Tetragonal Pb4CI4 from first principles

This crystal was built from Cd4CCl4 (I4/mmm; itself a randomly generated crystal) by replacing Cd by Ca, then replacing Cl by I, then replacing Ca by Pb.

Structure relaxed by r2SCAN in the program VASP. Relaxed separately: PBEsol (VASP) and the machine-learned potential PET-MAD-S 1.6.

Computing times, on virtual CPUs of a shared server
Method | k-points | One run
r2SCAN (VASP) | 6×6×6 | not given
r2SCAN (GPAW) | 6×6×6 | 10 min on 8 CPUs
PBEsol (VASP) | 6×6×6 | not given
r2SCAN+rVV10 (VASP) | 6×6×6 | not given
PET-MAD-S 1.6 | n/a | under 1 s on 1 CPU
One run is the wall time to compute the 9-atom cell from scratch, at fixed geometry with those k-points, plus any analysis of its bands, orbitals and charges, which differs between methods.

A machine-learned potential finds that this structure, once disturbed, distorts and gains at least 207 meV per atom. The density of states is a broadened average over interpolated bands, and can be 20% or more from the value at the Fermi level itself. The formation energy's elemental references include diamond-cubic C and the I2 molecule.

Tetragonal, I4/mmm (No. 139), with a = 5.576 Å, c = 18.542 Å
C 2b (0, 0, 1/2)
I 4e (0, 0, 0.1036), 4d (0, 1/2, 1/4)
Pb 4c (0, 1/2, 0), 4e (0, 0, 0.3591)

At 0 K, PET-MAD-S 1.6 finds it unstable, with imaginary vibration at the zone centre (down to 204i cm⁻¹).

Property | r2SCAN | PBEsol | PET-MAD-S 1.6
Formation energy (eV/atom) | −0.018 | 0.016 | −0.042
Volume per atom (Å³) | 32.02 | 30.17 | 31.97
Bulk modulus (GPa) | n/a | n/a | 34
Density of states at E_F (states/eV per atom) | 0.33 | 0.29 | n/a

It has no band gap in r2SCAN, and the states at the Fermi level are mainly Pb p and I p. Local-orbital LDA in the program SIESTA disagrees on the formation energy, giving −0.176 eV/atom.